Relaxed point defects in Ba11W4O23 (P1)

Each is one defect in a periodic cell, named by the atoms that it adds and removes. Nearby atoms may have rearranged, and its site needn't be the most stable one. Unless it was free, the lattice is the bulk crystal's, which may come from another functional.

Ba in place of one O atom (Ba23O45W8, charge +2), loosely relaxed in r2SCAN:
76
Lattice="-5.9515 -3.6089 -9.8201 -0.0058 -7.1803 9.9291 -12.2808 -0.1284 0.208" pbc="T T T"
Ba -17.906 -3.686 -9.075
Ba -14.956 -4.877 -7.06
Ba -9.102 -4.543 -7.067
O -12.053 -4.78 -6.83
O -5.496 -4.96 -6.655
O -4.427 -2.5 -6.731
W -5.854 -3.322 -5.721
W -12.077 -3.233 -5.674
O -7.385 -4.096 -4.875
O -10.623 -3.966 -4.622
O -13.333 -4.055 -4.536
Ba -12.348 -6.501 -4.384
O -4.704 -3.83 -4.278
Ba -15.09 -2.109 -4.269
Ba -17.204 -6.604 -4.207
Ba -8.845 -5.689 -3.528
O -6.762 -7.392 -2.525
Ba -14.722 -8.952 -2.152
O -13.473 -6.526 -2.07
Ba -11.747 -3.373 -2.124
Ba -6.054 -2.759 -2.141
O -10.824 -6.089 -2.04
O -8.925 -3.057 -1.866
O -14.275 -2.716 -1.722
Ba -9.309 -8.605 -1.615
O -16.596 -7.08 -1.506
O -12.012 -8.668 -1.434
W -6.031 -6.843 -0.895
W -9.04 -1.421 -0.807
W -2.807 -1.253 -0.834
W -12.166 -6.845 -0.688
O -5.882 -5.052 -0.604
Ba -15.131 -4.963 -0.642
O -7.801 -6.918 -0.204
O -4.139 -2.518 -0.233
O -12.14 -5.12 0.069
O -15.067 -10.553 0.341
Ba -9.228 -4.734 0.343
O -10.384 -2.222 0.325
O -9.659 -10.68 0.37
O -7.655 -2.104 0.365
O -5.468 -7.937 0.489
O -1.678 -1.71 0.647
Ba -12.263 -10.373 0.654
O -12.841 -7.616 0.883
Ba -8.905 -8.526 1.557
Ba -5.677 -3.432 1.643
Ba -15.234 -8.183 1.815
O -2.953 -5.171 1.981
Ba -12.634 -3.648 2.073
O -7.646 -4.921 2.575
O -7.087 -9.829 2.811
O -10.366 -4.792 2.76
Ba -6.237 -7.226 3.032
O -10.74 -9.56 3.101
O -13.494 -9.626 3.192
Ba -11.736 -7.086 3.224
O -8.979 -7.035 3.616
O -3.795 -3.349 3.683
O -3.753 -6.736 3.947
W -2.997 -5.031 3.886
W -8.939 -5.106 3.992
O -1.188 -4.972 4.148
O -8.909 -3.273 4.49
O -6.215 -8.83 5.166
O -7.494 -5.412 5.225
O -12.107 -8.791 5.367
O -10.256 -5.501 5.404
Ba -9.045 -8.87 5.579
O -3.508 -4.848 5.697
Ba -5.58 -6.598 6.334
Ba -12.356 -6.573 6.745
O -3.949 -7.99 7.611
O -10.409 -7.887 7.953
O -7.667 -7.819 7.971
O -1.551 -7.036 8.58

Ba in place of one O atom (Ba23O45W8, charge +4), relaxed in r2SCAN:
76
Lattice="-5.9515 -3.6089 -9.8201 -0.0058 -7.1803 9.9291 -12.2808 -0.1284 0.208" pbc="T T T"
Ba -17.952 -3.664 -9.08
Ba -15.031 -4.766 -7.067
Ba -9.001 -4.563 -7.133
O -5.625 -4.91 -6.764
O -12.007 -4.755 -6.835
W -5.928 -3.279 -5.788
W -12.13 -3.266 -5.629
O -7.434 -4.106 -4.877
O -13.572 -4.091 -4.731
Ba -12.619 -6.471 -4.549
Ba -2.9 -1.919 -4.503
O -10.886 -4.079 -4.381
O -4.757 -3.818 -4.396
Ba -8.999 -1.772 -4.353
Ba -17.345 -6.559 -4.273
Ba -8.979 -5.657 -3.538
O -6.84 -7.36 -2.473
Ba -6.045 -2.768 -2.198
Ba -14.866 -8.996 -2.12
O -13.466 -6.665 -1.958
Ba -11.871 -3.023 -2.029
O -8.925 -3.036 -1.869
O -14.492 -2.789 -1.827
O -16.619 -6.91 -1.697
Ba -9.052 -8.805 -1.643
O -11.774 -8.62 -1.373
O -10.36 -6.372 -1.251
W -5.963 -6.838 -0.918
W -2.835 -1.302 -0.865
W -12.081 -6.83 -0.765
W -9.01 -1.406 -0.799
O -5.942 -5.05 -0.552
Ba -15.168 -4.917 -0.606
O -12.426 -5.047 -0.221
O -4.233 -2.435 -0.225
O -7.58 -7.108 0.057
O -5.143 -7.977 0.289
O -10.363 -2.227 0.325
O -15.001 -10.553 0.362
O -9.475 -10.622 0.384
Ba -8.873 -4.642 0.371
O -7.629 -2.118 0.363
O -1.674 -1.876 0.539
Ba -12.187 -10.531 0.603
O -12.458 -7.523 0.911
Ba -9.276 -8.32 1.62
Ba -5.594 -3.437 1.689
Ba -15.124 -8.159 1.822
O -2.938 -5.129 2
Ba -12.435 -3.708 1.985
O -10.251 -5.189 2.55
O -7.512 -4.883 2.747
O -7.202 -9.767 2.769
Ba -6.218 -7.296 2.813
O -13.387 -9.552 3.117
O -4.499 -9.638 3.116
O -10.658 -9.587 3.364
Ba -11.856 -7.122 3.449
O -3.81 -3.317 3.719
O -8.775 -7.09 3.751
O -3.755 -6.691 3.943
W -2.999 -4.986 3.898
W -8.96 -5.179 3.993
O -1.19 -4.925 4.167
O -9.127 -3.298 4.293
O -6.234 -8.81 5.118
O -10.376 -5.519 5.307
O -7.677 -5.272 5.424
O -12.267 -8.843 5.475
O -3.53 -4.804 5.717
Ba -5.634 -6.541 6.228
Ba -12.326 -6.523 6.754
O -4.004 -7.865 7.651
O -10.384 -7.836 7.974
O -7.64 -7.798 7.994
O -1.449 -7.254 8.456

Ba in place of one O atom (Ba23O45W8, charge +3, atomic moments summing to 0.5 μB), relaxed in r2SCAN:
76
Lattice="-5.9515 -3.6089 -9.8201 -0.0058 -7.1803 9.9291 -12.2808 -0.1284 0.208" pbc="T T T"
Ba -17.911 -3.69 -9.069
Ba -14.969 -4.863 -7.059
Ba -9.093 -4.55 -7.071
O -12.062 -4.786 -6.822
O -5.507 -4.959 -6.661
O -4.436 -2.499 -6.737
W -5.86 -3.322 -5.724
W -12.077 -3.235 -5.674
O -7.392 -4.1 -4.876
O -10.635 -3.978 -4.607
O -13.334 -4.051 -4.532
Ba -12.375 -6.487 -4.412
O -4.709 -3.827 -4.287
Ba -15.098 -2.108 -4.272
Ba -17.194 -6.591 -4.201
Ba -8.822 -5.681 -3.522
O -6.746 -7.407 -2.529
Ba -14.749 -8.997 -2.144
Ba -11.764 -3.268 -2.123
Ba -6.052 -2.761 -2.15
O -13.535 -6.567 -1.996
O -10.772 -6.154 -1.942
O -8.92 -3.056 -1.868
Ba -9.194 -8.692 -1.653
O -14.316 -2.752 -1.726
O -16.591 -7.094 -1.474
O -11.893 -8.636 -1.41
W -6.035 -6.847 -0.892
W -12.16 -6.821 -0.767
W -9.031 -1.42 -0.805
W -2.804 -1.268 -0.838
O -5.879 -5.055 -0.6
Ba -15.183 -4.936 -0.581
O -7.825 -6.897 -0.236
O -4.164 -2.49 -0.226
O -12.198 -5.098 -0.001
O -15.062 -10.554 0.339
O -10.386 -2.22 0.312
O -9.618 -10.659 0.359
Ba -9.193 -4.697 0.363
O -7.659 -2.111 0.372
O -5.511 -7.946 0.5
O -1.678 -1.734 0.636
Ba -12.249 -10.397 0.657
O -12.887 -7.561 0.805
Ba -8.894 -8.506 1.567
Ba -5.68 -3.434 1.651
Ba -15.25 -8.192 1.809
O -2.976 -5.176 1.992
Ba -12.621 -3.655 2.072
O -7.637 -4.919 2.594
O -7.1 -9.823 2.811
O -10.363 -4.811 2.753
Ba -6.229 -7.224 3.04
O -10.74 -9.567 3.095
O -13.484 -9.618 3.185
Ba -11.753 -7.098 3.207
O -8.974 -7.033 3.629
O -3.803 -3.349 3.684
W -3.006 -5.029 3.891
O -3.752 -6.736 3.967
W -8.941 -5.11 3.998
O -1.199 -4.984 4.151
O -8.911 -3.266 4.48
O -6.218 -8.832 5.166
O -7.507 -5.391 5.255
O -12.099 -8.788 5.361
O -10.259 -5.495 5.406
Ba -9.032 -8.885 5.568
O -3.537 -4.823 5.697
Ba -5.586 -6.601 6.33
Ba -12.33 -6.566 6.726
O -3.934 -7.964 7.61
O -10.388 -7.884 7.938
O -7.645 -7.812 7.988
O -1.51 -7.093 8.549

W in place of one O atom (Ba22O45W9, charge +2), loosely relaxed in r2SCAN:
76
Lattice="-5.9515 -3.6089 -9.8201 -0.0058 -7.1803 9.9291 -12.2808 -0.1284 0.208" pbc="T T T"
Ba -17.898 -3.687 -9.023
Ba -14.896 -5.017 -6.997
O -11.839 -4.659 -7.007
Ba -8.999 -4.402 -7.028
O -6.928 -2.825 -6.999
O -4.251 -2.615 -6.659
O -17.574 -5.177 -6.456
W -11.957 -3.146 -5.798
W -5.714 -3.421 -5.68
O -14.88 -7.037 -4.9
O -7.091 -4.437 -4.774
O -13.305 -4.084 -4.796
Ba -12.345 -6.479 -4.65
O -6.152 -1.785 -4.708
O -10.58 -3.934 -4.629
Ba -15.007 -2.127 -4.375
O -4.525 -3.87 -4.202
Ba -17.346 -6.629 -4.094
Ba -8.879 -5.663 -3.56
O -6.961 -7.461 -2.361
Ba -14.85 -8.971 -2.159
Ba -11.645 -3.23 -2.167
Ba -6.147 -2.879 -2.192
O -13.494 -6.438 -2.131
O -8.896 -3.044 -1.953
O -14.289 -2.822 -1.807
Ba -9.192 -8.702 -1.57
O -11.926 -8.541 -1.565
O -4.483 -6.836 -1.631
O -10.572 -6.178 -1.586
W -2.677 -1.382 -0.966
W -12.213 -6.776 -0.886
W -9.006 -1.432 -0.803
W -6.205 -6.987 -0.711
Ba -15.232 -5.033 -0.56
O -6.276 -5.191 -0.31
O -4.15 -2.381 -0.281
O -12.411 -5.051 -0.085
O -10.382 -2.29 0.228
O -7.636 -2.141 0.325
O -15.045 -10.6 0.35
O -7.865 -7.44 0.353
O -5.322 -8.111 0.494
Ba -9.039 -4.827 0.475
Ba -12.193 -10.344 0.579
O -13.087 -7.523 0.583
O -1.758 -1.692 0.645
O -9.386 -10.037 0.689
Ba -5.58 -3.407 1.621
W -9.286 -8.397 1.653
Ba -15.276 -8.199 1.871
O -3.024 -5.158 2.001
Ba -12.634 -3.604 2.062
O -10.365 -4.629 2.792
Ba -6.447 -7.375 2.867
O -9.139 -6.936 2.875
O -7.537 -4.482 2.897
O -13.343 -9.512 3.045
O -10.544 -9.333 3.036
Ba -11.87 -7.033 3.103
O -3.77 -3.257 3.631
W -3.077 -4.981 3.904
O -3.768 -6.717 3.991
W -9.017 -5.09 4.025
O -1.285 -4.903 4.223
O -7.799 -6.111 5.084
O -12.079 -8.756 5.337
O -10.412 -5.715 5.348
Ba -9.094 -8.598 5.535
O -3.768 -4.713 5.654
Ba -5.591 -6.642 6.225
Ba -12.378 -6.569 6.688
O -3.93 -7.777 7.784
O -10.373 -7.858 7.916
O -7.629 -7.793 7.976
O -1.457 -7.187 8.541

W in place of one O atom (Ba22O45W9, charge +4), loosely relaxed in r2SCAN:
76
Lattice="-5.9515 -3.6089 -9.8201 -0.0058 -7.1803 9.9291 -12.2808 -0.1284 0.208" pbc="T T T"
Ba -17.923 -3.663 -9.071
Ba -14.908 -4.869 -7.052
O -11.851 -4.626 -6.964
Ba -9 -4.415 -7.029
O -6.937 -2.834 -7.017
O -4.27 -2.566 -6.664
O -17.508 -5.152 -6.47
W -11.952 -3.123 -5.772
W -5.719 -3.408 -5.699
O -14.785 -6.978 -5.027
O -7.059 -4.482 -4.814
O -13.226 -4.006 -4.702
O -6.186 -1.795 -4.708
Ba -12.217 -6.404 -4.558
O -10.545 -3.914 -4.634
Ba -15.037 -2.105 -4.364
O -4.521 -3.849 -4.216
Ba -17.307 -6.555 -4.084
Ba -8.842 -5.639 -3.545
O -6.958 -7.511 -2.332
Ba -11.656 -3.227 -2.159
Ba -6.11 -2.846 -2.179
Ba -14.813 -9.021 -2.062
O -13.504 -6.41 -2.119
O -8.893 -3.044 -1.934
O -14.324 -2.899 -1.813
O -10.607 -6.197 -1.671
Ba -9.205 -8.73 -1.62
O -11.924 -8.559 -1.56
O -4.522 -6.85 -1.609
W -2.687 -1.447 -0.986
W -12.22 -6.794 -0.902
W -9.01 -1.446 -0.798
W -6.217 -6.966 -0.714
Ba -15.224 -5.067 -0.483
O -6.309 -5.186 -0.353
O -4.128 -2.452 -0.237
O -12.307 -5.136 0.023
O -10.404 -2.281 0.222
O -7.886 -7.432 0.342
O -15.056 -10.602 0.361
Ba -9.115 -4.835 0.423
O -7.657 -2.137 0.364
O -5.36 -8.082 0.509
O -13.142 -7.578 0.535
Ba -12.205 -10.334 0.573
O -1.743 -1.686 0.615
O -9.382 -9.984 0.694
W -9.284 -8.408 1.645
Ba -5.614 -3.402 1.629
Ba -15.296 -8.187 1.882
O -3.112 -5.17 2.025
Ba -12.594 -3.552 2.088
O -7.574 -4.752 2.797
O -10.335 -4.661 2.783
Ba -6.402 -7.391 2.903
O -9.15 -7.031 2.911
O -10.567 -9.343 3.024
Ba -11.921 -7.029 2.997
O -13.379 -9.533 3.093
O -3.815 -3.252 3.63
W -3.098 -4.972 3.918
W -8.985 -5.022 4.037
O -3.75 -6.719 4.051
O -1.304 -4.893 4.212
O -7.802 -6.046 5.129
O -12.001 -8.716 5.279
O -10.35 -5.638 5.28
Ba -9.064 -8.618 5.529
O -3.818 -4.679 5.652
Ba -5.602 -6.654 6.237
Ba -12.333 -6.541 6.677
O -3.991 -7.834 7.831
O -10.36 -7.847 7.912
O -7.622 -7.801 8.006
O -1.491 -7.257 8.447

W in place of one O atom (Ba22O45W9, charge +6), loosely relaxed in r2SCAN:
76
Lattice="-5.9515 -3.6089 -9.8201 -0.0058 -7.1803 9.9291 -12.2808 -0.1284 0.208" pbc="T T T"
Ba -5.681 -3.514 -9.267
Ba -14.936 -4.916 -7.146
Ba -9.049 -4.819 -7.05
O -11.942 -4.801 -6.878
O -5.694 -4.916 -6.718
W -12.082 -3.257 -5.717
W -5.864 -3.327 -5.647
O -7.481 -3.975 -4.92
O -13.444 -4.073 -4.764
O -10.67 -3.908 -4.611
Ba -17.245 -6.724 -4.459
Ba -12.534 -6.537 -4.546
O -4.708 -3.905 -4.353
Ba -15.106 -2.047 -4.439
Ba -8.888 -5.555 -3.483
O -6.901 -7.28 -2.33
Ba -11.796 -3.031 -2.153
O -13.61 -6.558 -2.065
Ba -6.053 -2.711 -2.062
O -2.302 -2.511 -2.08
O -8.966 -3.057 -1.885
O -16.487 -6.906 -1.697
O -10.541 -6.266 -1.579
O -11.909 -8.542 -1.525
Ba -9.151 -8.694 -1.423
W -5.764 -6.786 -1.015
W -12.213 -6.765 -0.918
W -9.042 -1.425 -0.788
W -2.785 -1.246 -0.849
O -6.179 -5.111 -0.498
Ba -15.092 -4.815 -0.528
O -12.436 -4.95 -0.34
O -4.149 -2.34 -0.013
O -10.391 -2.234 0.333
O -15.023 -10.572 0.365
O -5.474 -7.874 0.395
Ba -9.093 -4.756 0.369
O -7.648 -2.15 0.353
Ba -12.08 -10.511 0.53
O -1.674 -1.744 0.576
O -12.718 -7.41 0.732
O -9.291 -10.266 0.772
O -8.798 -7.525 0.806
Ba -15.132 -8.215 1.727
Ba -5.636 -3.511 1.731
Ba -12.481 -3.684 1.904
O -2.91 -4.958 2.006
W -8.988 -8.803 2.056
O -7.608 -4.973 2.581
O -10.326 -4.933 2.67
O -7.45 -9.601 2.789
O -13.28 -9.581 2.978
O -10.49 -9.495 3.044
Ba -6.233 -7.214 2.957
O -4.634 -9.65 3.089
Ba -11.722 -7.111 3.208
O -8.923 -7.245 3.437
O -3.593 -6.777 3.802
W -8.926 -5.258 3.936
W -2.875 -5.059 3.923
O -3.967 -3.557 4.068
O -13.327 -4.954 4.206
O -8.949 -3.402 4.403
O -6.116 -8.822 5.215
O -7.513 -5.574 5.233
O -12.227 -8.804 5.333
O -10.248 -5.695 5.323
Ba -8.971 -8.8 5.633
O -2.94 -5.271 5.793
Ba -5.396 -6.533 6.217
Ba -12.467 -6.516 6.61
Ba -8.78 -5.484 7.585
O -10.411 -7.852 7.983
O -7.655 -7.838 7.989
O -4.228 -7.63 8.163
O -1.518 -7.151 8.489

W in place of one O atom (Ba22O45W9, charge -2, atomic moments summing to 1.1 μB), loosely relaxed in r2SCAN:
76
Lattice="-5.9515 -3.6089 -9.8201 -0.0058 -7.1803 9.9291 -12.2808 -0.1284 0.208" pbc="T T T"
O -9.628 -3.572 -9.546
Ba -17.889 -3.793 -9.025
Ba -9.062 -4.494 -7.133
O -7.028 -2.843 -7.127
Ba -14.936 -4.881 -6.991
O -12.069 -4.763 -6.882
O -4.313 -2.557 -6.681
O -17.711 -5.113 -6.429
W -5.803 -3.314 -5.713
W -12.002 -3.238 -5.692
O -14.883 -6.804 -5.213
O -7.276 -4.115 -4.746
O -13.326 -4.062 -4.574
O -10.61 -4.076 -4.601
Ba -12.374 -6.48 -4.442
Ba -8.983 -1.784 -4.351
O -4.624 -3.803 -4.259
Ba -14.945 -2.052 -4.263
Ba -17.272 -6.596 -4.203
Ba -8.821 -5.851 -3.657
O -6.74 -7.352 -2.38
Ba -5.991 -2.753 -2.201
O -13.355 -6.531 -2.06
Ba -11.667 -3.401 -2.125
Ba -14.548 -8.924 -1.992
O -10.309 -0.901 -2
O -10.655 -6.074 -1.911
O -8.802 -3.139 -1.774
O -14.195 -2.67 -1.797
O -16.464 -7.108 -1.556
O -11.698 -8.613 -1.526
Ba -9.02 -8.592 -0.932
W -5.852 -6.823 -0.878
Ba -15.046 -4.943 -0.846
W -8.96 -1.484 -0.762
W -2.817 -1.279 -0.85
W -12.005 -6.862 -0.743
O -5.573 -5.018 -0.694
O -4.119 -2.558 -0.275
O -12.301 -5.075 -0.063
O -7.479 -6.666 0.097
O -5.33 -8.132 0.332
O -15.078 -10.623 0.366
O -13.285 -7.686 0.431
O -10.324 -2.292 0.363
O -7.585 -2.096 0.43
Ba -9.345 -4.822 0.507
Ba -12.21 -10.316 0.64
O -10.646 -7.16 0.576
O -1.678 -1.785 0.621
O -2.718 -4.94 1.479
Ba -5.782 -3.507 1.579
Ba -15.312 -8.127 1.938
Ba -12.685 -3.734 2.105
Ba -6.91 -7.441 2.592
O -7.782 -4.818 2.701
Ba -11.629 -7.222 2.991
O -10.472 -4.752 3.006
O -13.391 -9.566 3.17
O -10.637 -9.627 3.173
W -3.433 -4.92 3.215
O -4.751 -6.282 3.257
O -9.114 -6.967 3.831
O -4.165 -3.248 3.784
W -8.985 -5.082 4.186
W -2.018 -5.346 4.881
O -6.209 -8.81 5.084
O -11.983 -8.878 5.425
O -7.492 -5.345 5.377
O -10.185 -5.367 5.688
Ba -5.296 -6.481 6.043
O -3.141 -4.961 6.334
Ba -12.135 -6.668 6.887
O -3.979 -8.04 7.599
O -7.604 -7.839 8.046
O -1.503 -7.096 8.616

W in place of one O atom (Ba22O45W9, charge -4), loosely relaxed in r2SCAN:
76
Lattice="-5.9515 -3.6089 -9.8201 -0.0058 -7.1803 9.9291 -12.2808 -0.1284 0.208" pbc="T T T"
O -9.681 -3.634 -9.624
Ba -17.814 -3.865 -9.197
O -7.016 -2.773 -7.325
Ba -15.085 -5.088 -7.182
Ba -8.997 -4.365 -7.175
O -12.051 -4.742 -6.755
O -4.32 -2.721 -6.776
O -5.681 -5.058 -6.636
W -5.891 -3.307 -5.826
W -12.033 -3.223 -5.545
O -14.949 -6.823 -5.175
O -7.44 -3.973 -4.854
O -13.376 -4.072 -4.506
O -10.68 -4.048 -4.454
O -4.752 -3.855 -4.352
Ba -17.341 -6.604 -4.28
Ba -12.44 -6.442 -4.328
Ba -15.113 -2.244 -4.276
Ba -8.835 -5.709 -3.553
O -6.859 -7.4 -2.508
Ba -6.152 -3.051 -2.18
O -13.493 -6.607 -2.031
O -10.752 -6.35 -2.042
Ba -11.624 -3.169 -1.907
O -8.881 -3.133 -1.863
Ba -15.006 -8.79 -1.845
O -14.303 -2.824 -1.808
O -16.69 -6.676 -1.748
O -12.001 -8.845 -1.496
Ba -9.206 -8.746 -1.263
W -6.019 -6.813 -0.942
W -2.862 -1.338 -0.914
W -12.094 -6.975 -0.764
W -8.749 -1.284 -0.848
Ba -15.031 -4.999 -0.562
O -4.174 -2.631 -0.393
O -5.929 -5.113 -0.261
O -12.28 -5.193 -0.103
O -7.653 -7.069 0.008
O -5.149 -8.08 0.092
Ba -9.171 -4.678 0.446
O -13.415 -7.614 0.492
O -10.729 -7.415 0.492
O -7.696 -2.313 0.547
O -10.766 -2.59 0.629
O -1.743 -1.835 0.57
O -15.102 -10.618 0.653
Ba -12.231 -10.201 0.961
Ba -5.609 -3.341 1.679
O -2.916 -5.012 1.945
Ba -15.335 -8.262 1.959
Ba -12.591 -3.711 1.991
Ba -6.759 -7.393 2.498
O -7.583 -4.786 2.77
Ba -11.483 -7.177 2.949
O -10.346 -4.756 2.885
O -10.673 -9.61 3.284
O -13.406 -9.454 3.354
O -8.955 -6.96 3.703
O -3.913 -6.584 3.772
O -3.568 -3.242 3.788
W -2.903 -5.004 3.859
O -13.371 -5.354 4.248
W -8.923 -5.079 4.172
O -6.172 -8.754 4.825
O -7.535 -5.26 5.418
O -12.032 -8.831 5.538
O -10.283 -5.484 5.531
Ba -9.011 -8.829 5.654
O -3.266 -4.933 5.732
Ba -5.388 -6.555 5.91
Ba -12.375 -6.601 6.71
O -3.844 -7.933 7.475
O -10.452 -7.84 8.087
W -7.103 -7.303 8.065
O -1.498 -7.178 8.524

W in place of one O atom (Ba22O45W9, charge +3, atomic moments summing to 0.9 μB), loosely relaxed in r2SCAN:
76
Lattice="-5.9515 -3.6089 -9.8201 -0.0058 -7.1803 9.9291 -12.2808 -0.1284 0.208" pbc="T T T"
Ba -17.909 -3.684 -9.035
Ba -14.917 -5.004 -7.009
O -11.809 -4.614 -7.012
Ba -8.981 -4.404 -7.024
O -6.925 -2.823 -7.002
O -4.251 -2.615 -6.667
O -17.574 -5.177 -6.461
W -11.959 -3.14 -5.788
W -5.714 -3.422 -5.684
O -14.871 -7.017 -4.899
O -7.09 -4.435 -4.778
O -13.289 -4.062 -4.801
O -6.142 -1.785 -4.71
Ba -12.338 -6.481 -4.642
O -10.58 -3.936 -4.628
Ba -15.029 -2.113 -4.382
O -4.519 -3.874 -4.213
Ba -17.342 -6.621 -4.1
Ba -8.879 -5.658 -3.555
O -6.962 -7.495 -2.332
Ba -11.63 -3.237 -2.154
Ba -6.138 -2.87 -2.197
Ba -14.842 -8.982 -2.149
O -13.491 -6.43 -2.136
O -8.891 -3.041 -1.945
O -14.286 -2.864 -1.833
Ba -9.202 -8.721 -1.591
O -11.923 -8.541 -1.56
O -4.512 -6.849 -1.613
O -10.57 -6.189 -1.589
W -2.67 -1.428 -0.996
W -12.214 -6.776 -0.895
W -9.004 -1.435 -0.799
W -6.21 -6.977 -0.707
Ba -15.227 -5.051 -0.544
O -6.283 -5.197 -0.313
O -4.137 -2.419 -0.297
O -12.397 -5.065 -0.073
O -10.382 -2.288 0.233
O -7.876 -7.432 0.338
O -7.637 -2.138 0.336
O -15.046 -10.602 0.356
O -5.343 -8.101 0.505
Ba -9.055 -4.82 0.48
Ba -12.213 -10.331 0.569
O -13.098 -7.528 0.569
O -1.763 -1.701 0.625
O -9.387 -10 0.708
Ba -5.576 -3.395 1.621
W -9.272 -8.395 1.663
Ba -15.282 -8.2 1.866
O -3.034 -5.153 2.006
Ba -12.635 -3.601 2.065
O -10.359 -4.631 2.798
Ba -6.429 -7.379 2.89
O -9.133 -6.948 2.872
O -7.526 -4.501 2.898
O -13.339 -9.505 3.048
O -10.539 -9.313 3.056
Ba -11.895 -7.018 3.078
O -3.783 -3.253 3.631
W -3.085 -4.976 3.905
O -3.777 -6.711 3.995
W -9.014 -5.067 4.04
O -1.294 -4.905 4.227
O -7.803 -6.101 5.097
O -12.061 -8.761 5.322
O -10.408 -5.701 5.348
Ba -9.078 -8.602 5.533
O -3.778 -4.704 5.653
Ba -5.594 -6.64 6.231
Ba -12.37 -6.565 6.689
O -3.935 -7.805 7.783
O -10.369 -7.857 7.919
O -7.627 -7.791 7.984
O -1.474 -7.217 8.52

W in place of one O atom (Ba22O45W9, charge +1, atomic moments summing to 0.9 μB), loosely relaxed in r2SCAN:
76
Lattice="-5.9515 -3.6089 -9.8201 -0.0058 -7.1803 9.9291 -12.2808 -0.1284 0.208" pbc="T T T"
Ba -17.881 -3.694 -9.032
Ba -14.889 -5.028 -6.992
O -11.819 -4.627 -7.006
Ba -8.996 -4.38 -7.041
O -6.91 -2.817 -7.039
O -4.241 -2.615 -6.663
O -17.566 -5.174 -6.462
W -11.963 -3.157 -5.784
W -5.716 -3.418 -5.696
O -14.853 -7.036 -4.86
O -7.108 -4.415 -4.805
O -13.288 -4.087 -4.78
O -6.164 -1.793 -4.723
O -10.577 -3.937 -4.615
Ba -12.345 -6.513 -4.496
Ba -15.011 -2.129 -4.382
O -4.531 -3.872 -4.21
Ba -17.332 -6.63 -4.085
Ba -8.858 -5.653 -3.546
O -6.955 -7.43 -2.411
Ba -14.751 -8.894 -2.163
Ba -6.15 -2.89 -2.188
O -13.449 -6.414 -2.092
Ba -11.655 -3.344 -2.093
O -8.894 -3.053 -1.931
O -14.308 -2.831 -1.808
O -11.962 -8.591 -1.681
Ba -9.207 -8.656 -1.607
O -10.532 -6.132 -1.59
O -16.714 -7.049 -1.457
W -2.677 -1.376 -0.982
W -12.13 -6.807 -0.796
W -9.009 -1.433 -0.801
W -6.179 -6.994 -0.724
Ba -15.157 -5.093 -0.591
O -6.325 -5.147 -0.418
O -4.19 -2.239 -0.246
O -12.419 -4.979 -0.037
O -15.047 -10.595 0.349
O -10.361 -2.288 0.265
O -7.631 -2.13 0.345
O -7.95 -7.406 0.392
Ba -12.211 -10.321 0.541
O -5.355 -8.105 0.523
Ba -9.058 -4.839 0.469
O -13.063 -7.6 0.618
O -1.742 -1.685 0.624
O -9.431 -9.981 0.679
W -9.326 -8.368 1.625
Ba -5.596 -3.417 1.598
Ba -15.282 -8.218 1.855
O -2.968 -5.211 1.997
Ba -12.659 -3.622 2.062
O -10.37 -4.621 2.817
Ba -6.475 -7.365 2.868
O -9.181 -6.976 2.897
O -7.534 -4.491 2.888
O -13.384 -9.534 3.072
O -10.58 -9.334 3.052
Ba -11.916 -7.045 3.081
O -3.689 -3.253 3.548
W -3.069 -4.989 3.889
O -3.785 -6.717 3.987
W -9.028 -5.085 4.044
O -1.29 -4.951 4.266
O -7.809 -6.134 5.077
O -12.081 -8.766 5.322
O -10.413 -5.73 5.365
Ba -9.121 -8.579 5.558
O -3.829 -4.669 5.599
Ba -5.595 -6.637 6.213
Ba -12.346 -6.554 6.73
O -3.867 -7.786 7.688
O -10.391 -7.893 7.945
O -7.637 -7.814 7.978
O -1.477 -7.16 8.562

W in place of one O atom (Ba22O45W9, charge +5, atomic moments summing to 0.9 μB), loosely relaxed in r2SCAN:
76
Lattice="-5.9515 -3.6089 -9.8201 -0.0058 -7.1803 9.9291 -12.2808 -0.1284 0.208" pbc="T T T"
Ba -17.918 -3.676 -9.076
Ba -14.939 -4.903 -7.068
O -11.844 -4.618 -6.964
Ba -8.995 -4.417 -7.039
O -6.923 -2.817 -7.035
O -4.256 -2.58 -6.671
O -17.526 -5.162 -6.476
W -11.989 -3.149 -5.75
W -5.723 -3.408 -5.71
O -14.801 -6.974 -5.025
O -7.07 -4.47 -4.826
O -13.231 -4.024 -4.707
O -10.535 -3.872 -4.674
O -6.172 -1.792 -4.718
Ba -12.229 -6.47 -4.563
Ba -15.07 -2.098 -4.351
O -4.527 -3.86 -4.229
Ba -17.322 -6.555 -4.115
Ba -8.859 -5.63 -3.554
O -6.988 -7.482 -2.288
Ba -6.112 -2.854 -2.19
Ba -14.799 -9.038 -2.084
O -13.503 -6.427 -2.121
Ba -11.648 -3.22 -2.136
O -8.896 -3.039 -1.939
O -14.308 -2.9 -1.825
Ba -9.21 -8.752 -1.638
O -4.545 -6.829 -1.592
O -10.589 -6.218 -1.645
O -11.919 -8.564 -1.542
W -2.678 -1.454 -0.995
W -12.218 -6.795 -0.903
W -9.002 -1.441 -0.803
W -6.187 -6.974 -0.711
Ba -15.183 -5.046 -0.472
O -6.358 -5.213 -0.336
O -4.118 -2.466 -0.252
O -12.312 -5.121 0
O -10.396 -2.276 0.224
O -15.05 -10.596 0.355
O -7.918 -7.462 0.371
Ba -9.121 -4.813 0.426
O -7.654 -2.137 0.359
O -5.376 -8.06 0.532
Ba -12.21 -10.344 0.574
O -13.109 -7.562 0.559
O -1.742 -1.691 0.609
O -9.38 -9.969 0.691
Ba -5.605 -3.394 1.62
W -9.282 -8.408 1.654
Ba -15.278 -8.193 1.883
O -3.106 -5.174 2.032
Ba -12.613 -3.565 2.087
O -10.339 -4.661 2.784
O -7.571 -4.732 2.806
Ba -6.379 -7.369 2.941
O -9.134 -7.022 2.907
O -10.532 -9.308 2.999
Ba -11.922 -7.005 3.034
O -13.331 -9.517 3.082
O -3.819 -3.251 3.629
W -3.104 -4.971 3.923
W -8.987 -5.019 4.035
O -3.755 -6.72 4.055
O -1.312 -4.89 4.233
O -7.793 -6.027 5.132
O -12.011 -8.724 5.273
O -10.35 -5.647 5.276
Ba -9.065 -8.616 5.52
O -3.842 -4.676 5.651
Ba -5.607 -6.661 6.256
Ba -12.336 -6.563 6.675
O -3.98 -7.845 7.818
O -10.358 -7.844 7.912
O -7.617 -7.8 7.999
O -1.489 -7.253 8.451
